Relaxed structures: F-43m AlSb(110) on Pnma YF3(010)

1 cell of AlSb(110) on 1 of YF3(010), with [1-10] along [001]; the film is strained by +3.3% and −0.4% in the plane and −1.2% along its normal. The learned potential PET-MAD placed the film on the substrate, for up to three pairs of terminations. DFT then relaxed up to 6 Å on each side of the interface, with the rest of the substrate held and the rest of the film rigid, and the same atoms of each slab alone.

The interface (11 Al, 36 F, 11 Sb and 12 Y atoms), relaxed in r2SCAN+rVV10:
70
Lattice="4.3396 0 0 0 6.3697 0 0 0 57.6" pbc="T T F"
F 3.741 1.006 7.094
F 2.769 4.191 7.094
F 1.725 0.131 8.318
F 0.448 3.318 8.318
Y 2.512 2.375 8.362
Y 3.999 5.559 8.361
F 3.79 1.052 9.678
F 2.72 4.237 9.68
F 1.651 2.14 10.513
F 0.52 5.327 10.513
Y 0.273 0.836 11.805
F 3.97 3.051 11.814
Y 1.893 4.021 11.805
F 2.541 6.234 11.814
F 1.659 2.127 13.093
F 0.511 5.311 13.093
F 3.829 1.058 13.956
F 2.68 4.243 13.956
F 1.801 0.134 15.233
Y 2.441 2.351 15.233
F 0.369 3.319 15.233
Y 4.068 5.535 15.233
F 3.829 1.058 16.511
F 2.68 4.243 16.511
F 1.659 2.127 17.373
F 0.511 5.311 17.373
Y 0.272 0.834 18.651
F 3.97 3.051 18.651
Y 1.898 4.019 18.651
F 2.539 6.236 18.651
F 1.659 2.127 19.928
F 0.511 5.311 19.928
F 3.829 1.058 20.791
F 2.68 4.243 20.791
Y 2.456 2.354 22.047
F 1.796 0.124 22.079
F 0.374 3.331 22.061
Y 4.077 5.532 22.091
F 2.688 4.246 23.339
F 3.819 1.04 23.359
F 1.643 2.119 24.118
F 0.501 5.307 24.358
Y 0.302 0.89 25.494
F 4.032 3.124 25.515
Y 1.948 3.937 25.505
F 2.559 6.128 25.545
F 1.781 2.062 26.573
F 3.923 0.942 27.541
Sb 1.598 4.813 28.612
Al 3.77 6.319 28.983
Al 1.598 3.269 30.805
Sb 3.769 1.711 30.945
Sb 1.609 4.858 32.995
Al 3.778 0.073 33.054
Sb 3.779 1.689 35.179
Al 1.612 3.275 35.178
Al 3.782 0.09 37.333
Sb 1.609 4.874 37.333
Sb 3.779 1.689 39.487
Al 1.612 3.275 39.487
Al 3.782 0.09 41.641
Sb 1.609 4.874 41.641
Sb 3.779 1.689 43.795
Al 1.612 3.275 43.795
Al 3.784 0.079 45.936
Sb 1.615 4.855 45.961
Sb 3.784 1.725 48.073
Al 1.617 3.311 48.182
Al 3.779 5.999 49.675
Sb 1.609 4.718 50.463

The strained slab of F-43m AlSb(110) alone (11 Al and 11 Sb atoms), relaxed in r2SCAN+rVV10:
22
Lattice="4.3396 0 0 0 6.3697 0 0 0 35.84" pbc="T T F"
Sb 1.649 4.674 6.946
Al 3.818 5.955 7.732
Al 1.656 3.27 9.228
Sb 3.824 1.683 9.336
Sb 1.654 4.819 11.447
Al 3.824 0.04 11.471
Sb 3.819 1.651 13.61
Al 1.652 3.237 13.609
Al 3.821 0.052 15.764
Sb 1.649 4.835 15.764
Sb 3.819 1.651 17.918
Al 1.652 3.237 17.918
Al 3.821 0.052 20.072
Sb 1.649 4.835 20.072
Sb 3.819 1.651 22.226
Al 1.652 3.237 22.226
Al 3.824 0.041 24.367
Sb 1.654 4.817 24.392
Sb 3.824 1.687 26.504
Al 1.657 3.273 26.613
Al 3.819 5.96 28.106
Sb 1.649 4.68 28.894
